Relaxed point defects in HfAl2O5 (P2/m)

Each is one defect in a periodic cell, named by the atoms that it adds and removes. Nearby atoms may have rearranged, and its site needn't be the most stable one. Unless it was free, the lattice is the bulk crystal's, which may come from another functional.

One interstitial He atom (Al24HeHf12O60), relaxed in r2SCAN with the lattice free:
97
Lattice="-0.0001 -9.1814 0 -10.5941 -18.3629 -0.146 1.6494 -9.1814 -11.0295" pbc="T T T"
O -6.88 -30.62 -10.721
O -6.879 -27.544 -10.721
O -6.897 -24.491 -10.704
Al -5.847 -29.082 -10.251
O -2.388 -22.96 -10.329
O -2.398 -19.901 -10.334
O -2.388 -16.842 -10.329
Al -5.848 -26.018 -10.249
Al -5.849 -22.964 -10.249
O -9.114 -35.211 -9.82
O -9.114 -32.134 -9.82
O -9.03 -29.082 -9.845
O -4.672 -24.492 -9.472
Al -2.861 -24.492 -9.544
O -4.673 -21.433 -9.47
Al -2.867 -21.431 -9.543
O -4.673 -18.37 -9.471
Al -2.867 -18.371 -9.543
He -0.44 -10.722 -8.635
O -6.524 -29.082 -8.427
O -6.536 -26.024 -8.426
O -6.537 -22.958 -8.426
Al -8.298 -32.139 -8.269
Al -8.279 -29.082 -8.266
Al -8.298 -26.024 -8.269
O -2.218 -21.432 -7.896
O -2.218 -18.37 -7.896
O -2.195 -15.31 -7.905
Al -5.4 -24.492 -7.655
Al -5.396 -21.434 -7.657
Al -5.397 -18.369 -7.657
O -8.778 -30.606 -7.518
O -8.777 -27.557 -7.518
O -8.773 -24.491 -7.519
O -4.398 -22.966 -7.174
O -4.401 -19.901 -7.168
O -4.397 -16.837 -7.175
Hf -2.505 -19.901 -6.493
Hf -2.491 -16.84 -6.509
Hf -2.491 -13.781 -6.509
O -0.381 -13.778 -6.14
O -0.394 -10.719 -6.106
O -0.381 -7.661 -6.141
O -6.275 -24.493 -5.999
O -6.274 -21.432 -6
O -6.274 -18.37 -6
Hf 0.824 -12.249 -5.515
Hf 0.824 -9.19 -5.515
Hf 0.823 -6.129 -5.522
O -2.683 -18.365 -5.153
O -2.681 -15.311 -5.157
O -2.682 -12.256 -5.153
O -8.565 -29.082 -5.04
O -8.569 -26.021 -5.039
O -8.568 -22.962 -5.04
Hf -6.461 -22.962 -4.648
Hf -6.459 -19.901 -4.649
Hf -6.462 -16.84 -4.647
O -4.555 -19.901 -3.977
O -4.559 -16.84 -3.972
O -4.558 -13.781 -3.973
O -0.176 -12.253 -3.668
O -0.176 -9.185 -3.668
O -0.179 -6.128 -3.675
Al -3.549 -18.369 -3.496
Al -3.549 -15.311 -3.498
Al -3.549 -12.252 -3.496
O -6.753 -21.431 -3.252
O -6.754 -18.372 -3.251
O -6.756 -15.31 -3.252
Al -0.648 -10.719 -2.922
Al -0.646 -7.655 -2.915
Al -0.646 -4.601 -2.914
O -2.405 -13.78 -2.737
O -2.406 -10.719 -2.741
O -2.405 -7.658 -2.737
O -4.26 -15.31 -1.685
O -4.26 -12.251 -1.684
O -4.26 -9.189 -1.684
Al -6.072 -18.37 -1.617
Al -6.069 -15.31 -1.62
Al -6.072 -12.251 -1.617
O 0.194 -7.649 -1.376
O 0.194 -4.608 -1.376
O 0.195 -1.538 -1.386
Al -3.075 -13.777 -0.911
Al -3.074 -10.719 -0.911
Al -3.075 -7.661 -0.911
O -6.534 -19.901 -0.828
O -6.532 -16.838 -0.828
O -6.532 -13.783 -0.828
O -2.023 -12.246 -0.459
O -2.023 -9.192 -0.459
O -2.032 -6.128 -0.459
Hf -10.562 -21.432 -0.168
Hf -10.561 -18.369 -0.168
Hf -10.587 -24.491 -0.145
